Relaxed crystal structures

Fe3Al2Si3 (P-1), relaxed in PBE:
{"group": "P-1", "cell": {"a": 4.602, "b": 6.327, "c": 7.461, "alpha": 101.95, "beta": 106.81, "gamma": 100.55}, "sites": [["Fe", "2i", 0.0398, 0.2922, 0.4155], ["Fe", "2i", 0.1351, 0.3177, 0.0566], ["Fe", "2i", 0.3645, 0.0282, 0.2328], ["Al", "2i", 0.0516, 0.6449, 0.2725], ["Al", "2i", 0.4145, 0.675, 0.0526], ["Si", "2i", 0.1801, 0.9761, 0.8867], ["Si", "2i", 0.2761, 0.0428, 0.533], ["Si", "2i", 0.4572, 0.5872, 0.6522]]}

Fe7Al (Im-3m), relaxed in PBE:
{"group": "Im-3m", "cell": {"a": 5.731}, "sites": [["Al", "2a", 0, 0, 0], ["Fe", "6b", 0, 0.5, 0.5], ["Fe", "8c", 0.25, 0.25, 0.25]]}

Fe2Si (P-3m1), relaxed in PBE:
{"group": "P-3m1", "cell": {"a": 3.927, "c": 4.847}, "sites": [["Fe", "1a", 0, 0, 0], ["Fe", "1b", 0, 0, 0.5], ["Fe", "2d", "1/3", "2/3", 0.6796], ["Si", "2d", "1/3", "2/3", 0.1811]]}

Fe3Al (P63/mmc), relaxed in PBE:
{"group": "P6_3/mmc", "cell": {"a": 5.177, "c": 4.183}, "sites": [["Al", "2c", "1/3", "2/3", 0.25], ["Fe", "6h", 0.8402, 0.6804, 0.25]]}

Fe6AlSi (P4/mmm), relaxed in PBE:
{"group": "P4/mmm", "cell": {"a": 4.003, "c": 5.684}, "sites": [["Al", "1a", 0, 0, 0], ["Si", "1d", 0.5, 0.5, 0.5], ["Fe", "1b", 0, 0, 0.5], ["Fe", "1c", 0.5, 0.5, 0], ["Fe", "4i", 0, 0.5, 0.2588]]}
